Relaxed point defects in Ag6GeSO8 (I41/amd)

Each is one defect in a periodic cell, named by the atoms that it adds and removes. Nearby atoms may have rearranged, and its site needn't be the most stable one. Unless it was free, the lattice is the bulk crystal's, which may come from another functional.

One Ag vacancy (Ag23Ge4O32S4), relaxed in r2SCAN:
63
Lattice="-6.9806 -6.9806 0 -3.4903 3.4903 9.1505 -13.9611 13.9611 18.301" pbc="T T T"
O -6.982 -3.148 3.349
O -2.419 1.745 3.319
Ag -8.72 -3.206 4.577
Ag -5.23 -0.268 4.568
O -10.466 -3.193 5.861
O -5.764 1.756 5.997
Ag -6.995 -1.756 6.545
Ge -10.471 -1.745 6.873
S -6.981 1.745 6.851
O -6.966 0.529 7.704
O -6.995 2.962 7.704
O -11.915 -1.75 7.883
O -9.027 -1.74 7.883
Ag -11.927 0.044 9.132
Ag -9.011 0.053 9.126
Ag -4.95 3.437 9.126
Ag -8.998 3.499 9.164
O -11.917 1.766 10.456
O -9.023 1.766 10.458
O -6.917 4.019 10.62
O -6.917 6.448 10.619
Ag -10.471 5.235 11.071
Ge -10.471 1.752 11.469
S -6.995 5.234 11.479
Ag -13.961 1.745 11.749
O -12.631 5.236 12.188
O -8.31 5.235 12.188
O -10.473 3.224 12.448
O -10.469 7.247 12.448
Ag -15.712 3.206 13.728
Ag -12.225 3.218 13.717
Ag -12.221 7.249 13.718
Ag -8.716 7.253 13.717
O -13.966 3.193 15.012
O -13.966 7.271 15.013
O -11.688 5.225 15.148
O -16.235 5.224 15.189
Ag -10.456 8.736 15.696
S -17.451 5.235 16.039
Ge -13.961 8.726 16.01
Ag -13.967 5.236 16.333
O -17.466 4.019 16.894
O -17.436 6.452 16.894
O -15.417 8.73 17.006
O -12.505 8.721 17.006
Ag -19.485 6.937 18.282
Ag -15.433 6.998 18.319
Ag -15.434 10.462 18.315
Ag -12.489 10.454 18.319
O -15.409 12.195 19.609
O -12.515 12.195 19.606
O -17.515 7.513 19.769
O -17.515 9.942 19.77
S -17.437 8.727 20.63
Ge -13.961 12.209 20.619
Ag -17.451 12.216 20.907
O -18.523 8.726 21.62
O -13.959 13.619 21.65
Ag -19.207 10.752 22.88
Ag -15.696 13.68 22.88
O -17.446 13.671 24.163
O -22.158 8.737 24.34
Ag -17.445 15.706 25.484
